Relaxed point defects in SnHg4Cd6Se12 (P-42m)

Each is one defect in a periodic cell, named by the atoms that it adds and removes. Nearby atoms may have rearranged, and its site needn't be the most stable one. Unless it was free, the lattice is the bulk crystal's, which may come from another functional.

One interstitial Sn atom (Cd24Hg16Se48Sn5, charge +4), relaxed in r2SCAN+rVV10:
93
Lattice="12.1762 0 0 0 12.1762 0 0 0 17.7996" pbc="T T T"
Sn 3.043 3.043 0.026
Sn 12.169 6.092 0.095
Sn 6.09 12.172 0.098
Se 7.703 1.636 1.156
Se 10.556 4.453 1.154
Se 1.631 7.707 1.152
Se 7.66 7.666 1.169
Se 4.451 10.561 1.158
Se 10.597 10.603 1.171
Se 1.548 1.548 1.521
Se 4.539 4.54 1.521
Hg 9.137 6.125 2.762
Hg 6.118 9.143 2.767
Hg 12.14 9.126 2.763
Hg 9.123 12.149 2.768
Hg 6.323 2.782 3.047
Hg 11.938 3.31 3.043
Hg 2.782 6.331 3.04
Hg 3.309 11.943 3.05
Se 7.652 4.598 4.35
Se 10.656 7.607 4.317
Se 1.491 10.612 4.349
Se 7.606 10.659 4.319
Se 10.615 1.493 4.352
Se 4.597 7.651 4.352
Se 4.559 1.532 4.467
Se 1.528 4.563 4.458
Cd 9.132 3.045 5.909
Cd 6.094 6.092 5.89
Cd 12.134 6.129 5.942
Cd 3.042 9.131 5.909
Cd 9.131 9.132 5.857
Cd 6.13 12.135 5.946
Cd 12.171 12.169 5.888
Cd 3.038 3.048 6.022
Se 1.495 1.498 7.425
Se 7.626 1.519 7.414
Se 4.589 4.592 7.425
Se 10.638 4.572 7.413
Se 1.515 7.625 7.413
Se 7.617 7.621 7.381
Se 4.568 10.639 7.412
Se 10.643 10.646 7.38
Cd 6.109 3.046 8.925
Cd 12.151 3.043 8.926
Cd 3.043 6.112 8.927
Cd 9.129 6.115 8.927
Cd 6.111 9.133 8.927
Cd 12.148 9.133 8.926
Cd 3.04 12.154 8.925
Cd 9.132 12.151 8.929
Se 4.59 1.497 10.431
Se 10.645 1.512 10.45
Se 1.497 4.589 10.433
Se 7.62 4.573 10.448
Se 4.574 7.62 10.449
Se 1.513 10.643 10.448
Se 10.642 7.621 10.479
Se 7.619 10.643 10.48
Cd 3.042 3.041 11.831
Cd 9.13 3.04 11.933
Cd 6.126 6.125 11.922
Cd 3.043 9.133 11.933
Cd 12.137 12.135 11.925
Cd 12.17 6.092 11.959
Cd 9.13 9.131 12.001
Cd 6.091 12.172 11.961
Se 1.537 1.524 13.409
Se 4.559 4.55 13.407
Se 7.654 1.485 13.506
Se 10.616 4.59 13.502
Se 1.494 7.647 13.503
Se 7.609 7.6 13.549
Se 4.6 10.608 13.505
Se 10.66 10.652 13.549
Hg 11.925 2.761 14.803
Hg 6.352 3.321 14.803
Hg 3.328 6.342 14.801
Hg 2.773 11.914 14.81
Hg 9.145 6.116 15.08
Hg 6.129 9.136 15.083
Hg 12.147 9.121 15.082
Hg 9.13 12.136 15.085
Se 4.541 1.548 16.329
Se 1.546 4.541 16.329
Se 10.55 1.634 16.704
Se 7.713 4.457 16.706
Se 4.454 7.714 16.703
Se 10.594 7.669 16.693
Se 1.631 10.55 16.708
Se 7.668 10.595 16.697
Sn 6.092 6.097 17.757
Sn 12.167 12.171 17.759

One interstitial Sn atom (Cd24Hg16Se48Sn5, charge +2), relaxed in r2SCAN+rVV10:
93
Lattice="12.1762 0 0 0 12.1762 0 0 0 17.7996" pbc="T T T"
Sn 6.054 0.009 0.02
Sn 0.048 6.023 0.021
Sn 3.056 3.019 0.54
Se 7.696 1.583 1.153
Se 10.577 4.452 1.152
Se 1.621 7.668 1.154
Se 7.955 7.925 1.162
Se 10.326 10.294 1.161
Se 4.479 10.543 1.152
Se 1.196 1.161 1.451
Se 4.903 4.889 1.457
Hg 9.167 6.14 2.738
Hg 6.158 9.119 2.736
Hg 12.114 9.093 2.736
Hg 9.114 12.079 2.736
Hg 6.26 2.943 2.888
Hg 12.012 3.11 2.895
Hg 2.938 6.234 2.916
Hg 3.15 11.988 2.901
Se 10.574 1.449 4.336
Se 4.56 1.522 4.312
Se 1.549 4.507 4.324
Se 7.706 4.59 4.334
Se 4.614 7.668 4.342
Se 1.485 10.549 4.336
Se 10.687 7.569 4.37
Se 7.601 10.636 4.366
Cd 6.12 6.085 5.83
Cd 12.162 12.133 5.829
Cd 3.06 3.012 5.899
Cd 9.139 3.021 5.894
Cd 0.031 6.039 5.879
Cd 3.05 9.114 5.899
Cd 9.144 9.105 5.862
Cd 6.082 12.172 5.866
Se 1.513 1.475 7.349
Se 4.598 4.559 7.348
Se 7.6 1.506 7.388
Se 10.679 4.531 7.393
Se 1.541 7.567 7.392
Se 7.625 7.588 7.385
Se 10.661 10.625 7.384
Se 4.569 10.653 7.388
Cd 0.009 2.987 8.898
Cd 6.096 3.043 8.902
Cd 3.082 6.059 8.898
Cd 9.164 6.076 8.899
Cd 6.108 9.127 8.891
Cd 12.174 9.086 8.897
Cd 9.12 12.139 8.892
Cd 3.026 12.151 8.903
Se 4.563 1.507 10.406
Se 10.653 1.479 10.42
Se 1.534 4.535 10.401
Se 7.631 4.553 10.422
Se 4.593 7.593 10.418
Se 1.518 10.615 10.423
Se 10.675 7.574 10.462
Se 7.602 10.645 10.456
Cd 6.064 0.003 11.945
Cd 3.05 3.027 11.897
Cd 9.145 3.02 11.918
Cd 0.031 6.033 11.947
Cd 6.136 6.099 11.922
Cd 3.051 9.096 11.918
Cd 9.138 9.115 11.938
Cd 12.154 12.117 11.921
Se 1.533 1.49 13.429
Se 4.587 4.541 13.429
Se 7.587 1.542 13.466
Se 10.709 4.478 13.474
Se 1.591 7.532 13.471
Se 7.639 7.589 13.502
Se 10.659 10.616 13.502
Se 4.529 10.654 13.465
Hg 12.02 2.73 14.979
Hg 6.279 3.281 14.97
Hg 9.211 6.041 14.962
Hg 3.343 6.228 14.979
Hg 0.028 9.034 14.952
Hg 6.098 9.161 14.958
Hg 2.783 11.961 14.962
Hg 9.08 12.152 14.958
Se 4.486 1.578 16.417
Se 1.617 4.455 16.421
Se 10.656 7.593 16.585
Se 7.628 10.619 16.589
Se 10.47 1.524 16.681
Se 7.799 4.517 16.684
Se 4.548 7.778 16.681
Se 1.55 10.445 16.678
Sn 6.364 6.338 17.768
Sn 11.91 11.884 17.763

One interstitial Sn atom (Cd24Hg16Se48Sn5, charge +3, atomic moments summing to 0.7 μB), relaxed in r2SCAN+rVV10:
93
Lattice="12.1762 0 0 0 12.1762 0 0 0 17.7996" pbc="T T T"
Sn 0.01 6.062 0.044
Sn 6.092 12.156 0.042
Sn 3.05 3.022 0.178
Se 7.72 1.592 1.135
Se 10.562 4.447 1.137
Se 1.627 7.684 1.138
Se 4.479 10.53 1.136
Se 7.803 7.772 1.154
Se 10.476 10.442 1.156
Se 1.37 1.335 1.516
Se 4.735 4.703 1.517
Hg 9.152 6.119 2.749
Hg 6.143 9.115 2.748
Hg 12.133 9.096 2.748
Hg 9.13 12.102 2.749
Hg 6.316 2.828 2.958
Hg 11.961 3.208 2.961
Hg 2.855 6.281 2.967
Hg 3.248 11.933 2.962
Se 10.597 1.462 4.342
Se 7.68 4.578 4.337
Se 4.606 7.648 4.341
Se 10.673 7.577 4.337
Se 1.495 10.568 4.337
Se 7.61 10.635 4.332
Se 4.562 1.513 4.373
Se 1.543 4.521 4.374
Cd 3.054 3.019 5.944
Cd 9.138 3.024 5.901
Cd 0.001 6.069 5.894
Cd 6.106 6.075 5.852
Cd 3.05 9.111 5.902
Cd 9.141 9.109 5.856
Cd 6.106 12.142 5.891
Cd 12.174 12.141 5.853
Se 1.514 1.475 7.377
Se 7.616 1.494 7.391
Se 10.669 4.539 7.395
Se 4.596 4.559 7.378
Se 1.533 7.577 7.391
Se 7.625 7.589 7.373
Se 4.578 10.632 7.392
Se 10.66 10.623 7.375
Cd 0.001 3 8.904
Cd 6.106 3.026 8.901
Cd 3.068 6.07 8.905
Cd 9.154 6.081 8.902
Cd 6.116 9.114 8.902
Cd 12.168 9.089 8.901
Cd 3.043 12.14 8.903
Cd 9.132 12.132 8.903
Se 4.582 1.49 10.414
Se 10.654 1.485 10.425
Se 1.52 4.549 10.412
Se 7.627 4.55 10.419
Se 4.586 7.593 10.424
Se 1.52 10.617 10.419
Se 10.663 7.583 10.461
Se 7.615 10.632 10.459
Cd 3.052 3.023 11.86
Cd 9.14 3.022 11.911
Cd 0.017 6.051 11.946
Cd 6.135 6.097 11.909
Cd 3.052 9.108 11.911
Cd 12.151 12.112 11.908
Cd 6.085 12.165 11.946
Cd 9.139 9.111 11.959
Se 1.539 1.492 13.409
Se 4.58 4.535 13.411
Se 7.636 1.499 13.475
Se 10.656 4.528 13.476
Se 1.541 7.591 13.472
Se 7.628 7.579 13.51
Se 4.575 10.612 13.475
Se 10.668 10.622 13.511
Hg 11.963 2.73 14.867
Hg 6.33 3.289 14.872
Hg 3.334 6.285 14.868
Hg 2.781 11.915 14.87
Hg 9.177 6.07 15.019
Hg 6.121 9.129 15.013
Hg 12.175 9.067 15.017
Hg 9.116 12.127 15.014
Se 4.558 1.513 16.319
Se 1.541 4.528 16.316
Se 10.611 7.636 16.631
Se 7.667 10.579 16.63
Se 10.517 1.566 16.688
Se 7.761 4.472 16.692
Se 4.504 7.73 16.686
Se 1.598 10.486 16.69
Sn 6.218 6.189 17.763
Sn 12.058 12.027 17.764

Se in place of one Hg atom (Cd24Hg15Se49Sn4, charge +2), relaxed in r2SCAN+rVV10:
92
Lattice="12.1762 0 0 0 12.1762 0 0 0 17.7996" pbc="T T T"
Se 7.665 1.608 1.127
Se 4.508 4.483 1.125
Se 1.609 7.712 1.122
Se 10.559 10.551 1.123
Se 7.727 7.699 1.156
Se 4.449 10.576 1.157
Se 1.507 1.674 1.34
Se 10.653 4.417 1.326
Hg 3.248 6.261 2.585
Hg 8.923 12.01 2.586
Hg 6.09 3.053 2.701
Hg 6.086 9.135 2.707
Hg 12.173 9.132 2.699
Se 12.172 3.043 2.878
Hg 9.008 6.17 2.868
Hg 3.174 12.098 2.879
Se 10.562 1.471 4.197
Se 1.613 4.611 4.19
Se 4.584 1.577 4.331
Se 7.599 4.518 4.332
Se 4.582 7.643 4.345
Se 10.683 7.619 4.302
Se 1.491 10.646 4.3
Se 7.592 10.623 4.345
Cd 12.173 0.022 5.822
Cd 0.003 6.062 5.819
Cd 6.077 0.01 5.857
Cd 3.023 3.034 5.874
Cd 9.151 3.05 5.874
Cd 6.097 6.078 5.855
Cd 9.155 9.112 5.862
Cd 3.019 9.153 5.861
Se 1.521 7.578 7.342
Se 10.653 10.684 7.345
Se 1.49 1.531 7.37
Se 7.631 1.512 7.361
Se 4.542 4.576 7.359
Se 10.684 4.558 7.369
Se 7.609 7.611 7.371
Se 4.563 10.655 7.372
Cd 6.086 3.045 8.875
Cd 3.043 6.097 8.924
Cd 9.14 6.092 8.9
Cd 0 9.13 8.861
Cd 6.086 9.132 8.917
Cd 3.032 12.172 8.904
Cd 9.131 12.167 8.926
Cd -0.001 3.046 8.956
Se 4.57 1.522 10.41
Se 7.603 4.567 10.41
Se 10.667 7.62 10.417
Se 1.506 10.643 10.418
Se 10.655 1.501 10.457
Se 1.523 4.586 10.458
Se 4.568 7.61 10.451
Se 7.605 10.655 10.452
Cd 3.063 3.046 11.943
Cd 9.116 3.044 11.938
Cd 6.075 0.011 11.966
Cd 0.012 6.132 11.979
Cd 6.096 6.077 11.966
Cd 3.025 9.132 11.954
Cd 9.151 9.134 11.952
Cd 12.164 12.135 11.982
Se 1.53 1.515 13.457
Se 7.596 1.541 13.497
Se 4.591 4.539 13.504
Se 10.651 4.57 13.454
Se 1.52 7.642 13.545
Se 7.624 7.614 13.484
Se 10.665 10.613 13.545
Se 4.55 10.652 13.487
Hg 3.046 0.011 15.014
Hg 0.002 3.043 14.969
Hg 3.074 6.086 15.017
Hg 9.132 6.078 15.003
Hg 6.088 9.133 15.015
Hg 9.106 12.163 15.013
Hg 6.099 3.038 15.093
Hg 0.005 9.125 15.15
Se 10.521 1.675 16.592
Se 1.651 4.41 16.598
Se 4.517 7.676 16.625
Se 7.656 10.59 16.628
Se 4.403 1.641 16.662
Se 7.773 4.461 16.662
Se 10.587 7.588 16.699
Se 1.582 10.681 16.704
Sn 6.034 0.018 17.751
Sn 12.071 0.067 17.768
Sn 0.094 6.019 17.766
Sn 6.14 6.078 17.757

Se in place of one Hg atom (Cd24Hg15Se49Sn4, charge +1, atomic moments summing to 0.7 μB), relaxed in r2SCAN+rVV10:
92
Lattice="12.1762 0 0 0 12.1762 0 0 0 17.7996" pbc="T T T"
Se 7.665 1.579 1.146
Se 4.521 4.468 1.133
Se 1.622 7.745 1.146
Se 7.705 7.714 1.146
Se 10.574 10.51 1.098
Se 1.493 1.663 1.229
Se 4.462 10.563 1.164
Se 10.686 4.507 1.365
Hg 3.277 6.266 2.572
Hg 9.038 12.028 2.609
Hg 2.984 0.029 2.658
Hg 6.082 3.008 2.735
Hg 6.093 9.173 2.73
Hg 12.165 9.162 2.747
Hg 8.991 6.189 2.847
Se 11.996 3.435 3.201
Se 10.56 1.421 4.227
Se 4.522 1.515 4.277
Se 7.617 4.504 4.325
Se 1.661 4.783 4.286
Se 10.66 7.626 4.322
Se 1.546 10.643 4.295
Se 7.611 10.643 4.339
Se 4.61 7.644 4.351
Cd 6.056 0.016 5.818
Cd 3.037 3.03 5.822
Cd 9.148 2.975 5.847
Cd 6.111 6.056 5.843
Cd 12.171 12.158 5.792
Cd 12.169 6.144 5.897
Cd 3.038 9.142 5.86
Cd 9.14 9.127 5.872
Se 1.491 1.528 7.33
Se 10.665 4.538 7.342
Se 7.587 1.508 7.371
Se 4.542 4.564 7.35
Se 1.533 7.635 7.41
Se 7.607 7.599 7.374
Se 4.569 10.66 7.373
Se 10.657 10.674 7.367
Cd 3.023 0.01 8.876
Cd 6.07 3.046 8.89
Cd 12.173 3.033 8.914
Cd 3.053 6.084 8.92
Cd 9.143 6.068 8.883
Cd 6.084 9.128 8.905
Cd 12.166 9.16 8.922
Cd 9.116 12.172 8.906
Se 4.557 1.513 10.416
Se 10.656 1.5 10.436
Se 1.523 4.56 10.434
Se 7.605 4.563 10.415
Se 4.577 7.601 10.447
Se 10.658 7.595 10.421
Se 7.605 10.647 10.441
Se 1.52 10.674 10.441
Cd 3.054 3.039 11.948
Cd 9.125 3.037 11.933
Cd 3.033 9.126 11.948
Cd 9.137 9.118 11.944
Cd 6.076 0 11.958
Cd 0.009 6.093 11.962
Cd 6.104 6.077 11.971
Cd 12.163 12.162 11.993
Se 1.526 1.526 13.481
Se 7.61 1.521 13.481
Se 4.6 4.525 13.493
Se 10.67 4.538 13.462
Se 1.531 7.603 13.502
Se 7.629 7.603 13.494
Se 10.651 10.614 13.513
Se 4.55 10.651 13.48
Hg 12.159 3.013 15.043
Hg 9.143 6.046 15.002
Hg 3.07 6.057 15.014
Hg 6.081 9.133 15.016
Hg 3.029 12.17 15.035
Hg 9.124 12.166 15.032
Hg 6.105 3.005 15.084
Hg 0.001 9.104 15.08
Se 4.426 1.621 16.647
Se 10.537 1.616 16.628
Se 1.656 4.419 16.616
Se 4.511 7.659 16.609
Se 1.593 10.587 16.638
Se 7.665 10.574 16.616
Se 7.763 4.45 16.654
Se 10.598 7.588 16.666
Sn 12.155 0.019 17.789
Sn 0.119 6.062 17.775
Sn 6.137 6.071 17.759
Sn 6.044 12.171 17.762

Se in place of one Cd atom (Cd23Hg16Se49Sn4, charge +2), relaxed in r2SCAN+rVV10:
92
Lattice="12.1762 0 0 0 12.1762 0 0 0 17.7996" pbc="T T T"
Se 1.634 1.633 1.104
Se 4.458 4.456 1.104
Se 7.677 1.578 1.207
Se 10.592 4.507 1.215
Se 1.582 7.672 1.215
Se 7.686 7.686 1.164
Se 4.509 10.59 1.21
Se 10.579 10.578 1.165
Hg 12.075 2.862 2.637
Hg 6.196 3.222 2.631
Hg 3.228 6.189 2.638
Hg 2.867 12.074 2.636
Hg 9.144 6.142 2.737
Hg 6.142 9.147 2.737
Hg 12.125 9.122 2.739
Hg 9.118 12.123 2.738
Se 10.621 1.51 4.331
Se 4.425 1.667 4.288
Se 1.656 4.433 4.292
Se 7.647 4.574 4.328
Se 4.579 7.645 4.33
Se 1.514 10.62 4.33
Se 10.685 7.58 4.356
Se 7.582 10.683 4.358
Se 3.041 3.048 5.787
Cd 6.118 6.113 5.802
Cd 12.15 12.147 5.806
Cd 6.035 0.051 5.852
Cd 9.135 3.045 5.87
Cd 0.049 6.04 5.86
Cd 3.044 9.13 5.869
Cd 9.134 9.13 5.856
Se 1.492 1.503 7.38
Se 7.595 1.525 7.363
Se 4.589 4.59 7.377
Se 10.665 4.566 7.37
Se 1.521 7.603 7.369
Se 7.604 7.606 7.372
Se 4.561 10.67 7.365
Se 10.657 10.66 7.373
Cd 6.106 3.002 8.947
Cd 3.002 6.107 8.944
Cd 9.137 6.1 8.907
Cd 6.095 9.141 8.901
Cd 12.162 9.128 8.91
Cd 3.077 12.162 8.944
Cd 9.119 12.166 8.902
Cd 12.153 3.087 8.955
Se 10.661 1.502 10.421
Se 7.598 4.581 10.421
Se 4.582 7.6 10.417
Se 10.659 7.603 10.438
Se 1.505 10.666 10.422
Se 7.601 10.66 10.434
Se 4.559 1.526 10.462
Se 1.529 4.561 10.465
Cd 9.13 3.042 11.931
Cd 3.045 9.132 11.928
Cd 9.128 9.132 11.95
Cd 3.046 3.043 12.009
Cd 6.088 6.091 11.986
Cd 12.171 6.094 11.991
Cd 6.092 12.17 11.989
Cd 12.172 12.174 11.991
Se 1.521 1.514 13.51
Se 7.631 1.523 13.481
Se 4.575 4.567 13.509
Se 10.637 4.556 13.479
Se 1.533 7.627 13.481
Se 7.621 7.616 13.493
Se 4.563 10.631 13.48
Se 10.646 10.64 13.493
Hg 6.121 3.039 15.037
Hg 12.155 3.043 15.036
Hg 3.045 6.108 15.038
Hg 9.143 6.094 15.043
Hg 6.1 9.135 15.045
Hg 12.171 9.121 15.044
Hg 3.049 12.143 15.037
Hg 9.13 12.163 15.046
Se 4.477 1.611 16.604
Se 10.552 1.612 16.638
Se 1.609 4.478 16.608
Se 7.715 4.477 16.64
Se 4.474 7.714 16.638
Se 10.575 7.689 16.645
Se 1.611 10.55 16.64
Se 7.691 10.572 16.646
Sn 6.091 6.093 17.742
Sn 12.172 12.173 17.747
Sn 6.075 0.013 17.764
Sn 0.013 6.076 17.771

Se in place of one Cd atom (Cd23Hg16Se49Sn4, charge +1, atomic moments summing to 0.7 μB), relaxed in r2SCAN+rVV10:
92
Lattice="12.1762 0 0 0 12.1762 0 0 0 17.7996" pbc="T T T"
Se 1.594 1.592 1.118
Se 4.496 4.495 1.118
Se 7.714 1.576 1.175
Se 10.552 4.511 1.178
Se 1.577 7.712 1.178
Se 7.698 7.698 1.176
Se 4.512 10.551 1.176
Se 10.566 10.566 1.176
Hg 12.016 2.863 2.625
Hg 6.249 3.222 2.623
Hg 3.221 6.245 2.627
Hg 2.864 12.014 2.624
Hg 9.137 6.131 2.761
Hg 6.13 9.139 2.762
Hg 12.134 9.127 2.761
Hg 9.124 12.133 2.762
Se 4.493 1.593 4.087
Se 1.585 4.5 4.088
Se 10.639 1.483 4.361
Se 7.628 4.601 4.36
Se 4.603 7.624 4.36
Se 10.7 7.565 4.367
Se 1.486 10.636 4.362
Se 7.567 10.697 4.369
Se 3.056 3.062 5.388
Cd 9.134 9.13 5.843
Cd 0.046 0.043 5.929
Cd 6.01 0.076 5.864
Cd 9.134 3.043 5.859
Cd 0.072 6.014 5.873
Cd 6.046 6.043 5.927
Cd 3.045 9.129 5.859
Se 1.544 1.548 7.45
Se 7.58 1.544 7.373
Se 10.678 4.545 7.378
Se 1.542 7.585 7.377
Se 7.609 7.612 7.368
Se 4.542 10.684 7.374
Se 10.652 10.655 7.367
Se 4.545 4.548 7.457
Cd 9.143 6.096 8.892
Cd 6.092 9.15 8.888
Cd 12.168 9.12 8.892
Cd 9.113 12.171 8.888
Cd 3.033 0.001 8.962
Cd 6.089 3.05 8.964
Cd 12.173 3.035 8.964
Cd 3.048 6.092 8.966
Se 10.631 1.498 10.446
Se 7.63 4.587 10.448
Se 4.589 7.632 10.446
Se 10.662 7.601 10.435
Se 1.5 10.635 10.448
Se 7.6 10.663 10.434
Se 4.576 1.51 10.475
Se 1.51 4.576 10.475
Cd 9.131 9.133 11.936
Cd 3.044 3.044 11.971
Cd 9.132 3.043 11.964
Cd 6.096 6.098 11.981
Cd 12.167 6.096 11.998
Cd 3.044 9.132 11.963
Cd 6.096 12.168 11.997
Cd 12.165 12.168 11.982
Se 1.524 1.517 13.495
Se 7.618 1.527 13.503
Se 4.571 4.564 13.495
Se 10.652 4.553 13.503
Se 1.534 7.612 13.503
Se 7.628 7.622 13.494
Se 4.56 10.645 13.503
Se 10.642 10.635 13.494
Hg 0.003 3.035 15.049
Hg 6.096 3.047 15.05
Hg 3.053 6.085 15.049
Hg 9.146 6.095 15.042
Hg 6.103 9.138 15.043
Hg 12.17 9.118 15.042
Hg 3.041 12.168 15.049
Hg 9.125 12.16 15.044
Se 4.474 1.614 16.634
Se 10.551 1.608 16.626
Se 1.613 4.475 16.637
Se 7.712 4.482 16.629
Se 4.479 7.713 16.626
Se 10.571 7.693 16.642
Se 1.606 10.552 16.629
Se 7.693 10.57 16.645
Sn 6.109 6.112 17.741
Sn 12.152 12.155 17.742
Sn 6.08 0.007 17.778
Sn 0.006 6.082 17.78

Hg in place of one Se atom (Cd24Hg17Se47Sn4, charge +2), loosely relaxed in r2SCAN+rVV10:
92
Lattice="12.1762 0 0 0 12.1762 0 0 0 17.7996" pbc="T T T"
Sn 12.154 6.054 0.035
Sn 6.055 12.158 0.035
Hg 2.155 2.148 0.108
Se 7.674 1.597 1.148
Se 1.594 7.673 1.147
Se 4.43 4.433 1.213
Se 10.543 4.423 1.174
Se 7.648 7.65 1.158
Se 4.424 10.545 1.173
Se 10.73 10.734 1.151
Hg 6.173 3.098 2.719
Hg 3.092 6.177 2.722
Hg 12.152 9.121 2.694
Hg 9.12 12.161 2.699
Hg 9.1 6.123 2.763
Hg 6.122 9.105 2.764
Hg 11.902 3.486 3.164
Hg 3.481 11.904 3.162
Se 10.649 1.508 4.313
Se 7.641 4.561 4.342
Se 4.562 7.642 4.342
Se 10.667 7.624 4.295
Se 1.505 10.648 4.309
Se 7.628 10.666 4.295
Se 4.642 1.636 4.395
Se 1.638 4.64 4.398
Cd 6.089 6.089 5.843
Cd 9.128 9.125 5.842
Cd 0.016 0.015 5.868
Cd 6.148 0.005 5.886
Cd 9.134 3.014 5.887
Cd 0.006 6.145 5.887
Cd 3.013 9.135 5.884
Cd 3.008 3.004 5.967
Se 1.495 1.496 7.446
Se 7.628 1.52 7.426
Se 4.571 4.574 7.378
Se 10.656 4.581 7.363
Se 1.519 7.63 7.426
Se 7.606 7.611 7.366
Se 4.575 10.662 7.36
Se 10.651 10.654 7.353
Cd 6.075 3.05 8.915
Cd 12.137 3.063 8.93
Cd 3.048 6.078 8.917
Cd 9.123 6.088 8.901
Cd 6.082 9.13 8.898
Cd 12.146 9.153 8.927
Cd 3.059 12.139 8.934
Cd 9.151 12.147 8.93
Se 4.571 1.509 10.444
Se 1.508 4.571 10.443
Se 7.603 4.565 10.434
Se 4.564 7.607 10.435
Se 10.639 7.605 10.439
Se 7.6 10.641 10.441
Se 10.652 1.508 10.458
Se 1.507 10.65 10.46
Cd 2.997 2.998 11.92
Cd 9.08 3 11.945
Cd 6.089 6.092 11.945
Cd 3.001 9.083 11.95
Cd 12.159 6.085 11.96
Cd 9.093 9.096 11.956
Cd 6.083 12.161 11.964
Cd 12.167 12.167 11.987
Se 4.538 4.535 13.445
Se 1.521 1.511 13.512
Se 7.62 1.462 13.526
Se 10.573 4.586 13.45
Se 1.471 7.608 13.525
Se 7.591 7.587 13.522
Se 4.588 10.573 13.456
Se 10.623 10.62 13.483
Hg 12.001 2.968 14.927
Hg 6.228 3.197 14.921
Hg 3.197 6.215 14.934
Hg 2.975 11.997 14.944
Hg 9.134 6.102 15.075
Hg 6.108 9.128 15.075
Hg 12.093 9.124 15.08
Hg 9.135 12.086 15.09
Se 4.516 1.546 16.477
Se 1.54 4.511 16.477
Se 10.541 1.585 16.629
Se 1.578 10.537 16.632
Se 7.698 4.466 16.681
Se 4.462 7.702 16.681
Se 10.544 7.675 16.703
Se 7.674 10.544 16.706
Sn 0.175 0.176 17.794
Sn 6.037 6.041 17.796

Hg in place of one Se atom (Cd24Hg17Se47Sn4, charge -2), loosely relaxed in r2SCAN+rVV10:
92
Lattice="12.1762 0 0 0 12.1762 0 0 0 17.7996" pbc="T T T"
Sn 12.159 6.061 0.033
Sn 12.139 0.189 0.447
Hg 2.793 2.198 1.143
Se 7.72 7.729 1.147
Se 4.465 10.537 1.134
Se 10.342 10.47 1.065
Se 7.651 1.52 1.248
Se 10.577 4.517 1.234
Se 1.593 7.685 1.183
Se 4.565 4.667 1.359
Hg 0.252 2.673 2.234
Hg 12.055 9.228 2.576
Hg 9.195 6.161 2.748
Hg 6.075 9.102 2.696
Hg 3.214 0.047 2.803
Hg 6.136 3.039 2.801
Hg 9.177 12.034 2.831
Hg 2.837 6.123 2.941
Se 10.671 1.575 4.198
Se 1.499 10.708 4.193
Se 1.383 4.437 4.285
Se 7.665 4.605 4.337
Se 4.537 7.643 4.338
Se 10.717 7.668 4.338
Se 7.549 10.595 4.376
Se 4.651 1.581 4.49
Cd 12.124 0.04 5.736
Cd 9.185 3.017 5.795
Cd 0.042 6.072 5.81
Cd 6.08 6.093 5.81
Cd 9.141 9.113 5.85
Cd 2.989 9.21 5.781
Cd 2.993 3.123 5.854
Cd 6.147 12.168 5.941
Se 1.495 1.503 7.348
Se 7.676 1.544 7.419
Se 4.565 4.597 7.392
Se 10.661 4.574 7.362
Se 1.527 7.647 7.352
Se 7.602 7.598 7.383
Se 4.536 10.649 7.386
Se 10.669 10.676 7.353
Cd 6.085 3.045 8.888
Cd 12.169 3.038 8.882
Cd 3.029 6.123 8.892
Cd 9.128 6.064 8.893
Cd 6.071 9.123 8.891
Cd 12.165 9.137 8.889
Cd 3.004 12.175 8.899
Cd 9.164 12.16 8.932
Se 4.548 1.522 10.412
Se 10.67 1.528 10.448
Se 1.503 4.585 10.413
Se 7.599 4.563 10.441
Se 4.563 7.612 10.445
Se 10.646 7.6 10.42
Se 1.497 10.653 10.446
Se 7.585 10.653 10.428
Cd 3.02 3.048 11.931
Cd 9.086 9.094 11.941
Cd 6.057 0.006 11.965
Cd 12.167 0.004 12.002
Cd 9.108 3.023 11.97
Cd 6.086 6.091 11.974
Cd 12.157 6.083 11.981
Cd 3 9.099 11.965
Se 10.65 10.584 13.442
Se 1.518 1.55 13.488
Se 7.626 1.47 13.475
Se 10.66 4.523 13.485
Se 4.548 4.556 13.463
Se 1.482 7.609 13.505
Se 7.605 7.587 13.515
Se 4.501 10.666 13.458
Hg 6.174 3.099 14.99
Hg 3.026 6.083 15.036
Hg 6.023 9.147 15.003
Hg 12.078 2.911 15.136
Hg 9.168 6.051 15.066
Hg 0.064 9.234 15.147
Hg 2.874 12.044 15.076
Hg 9.258 12.138 15.064
Se 4.514 1.563 16.492
Se 1.585 4.444 16.625
Se 4.447 7.703 16.61
Se 10.601 7.672 16.597
Se 7.65 10.566 16.554
Se 10.44 1.612 16.674
Se 7.698 4.477 16.666
Se 1.495 10.654 16.757
Sn 6.11 6.147 17.775
Sn 6.073 12.153 17.779
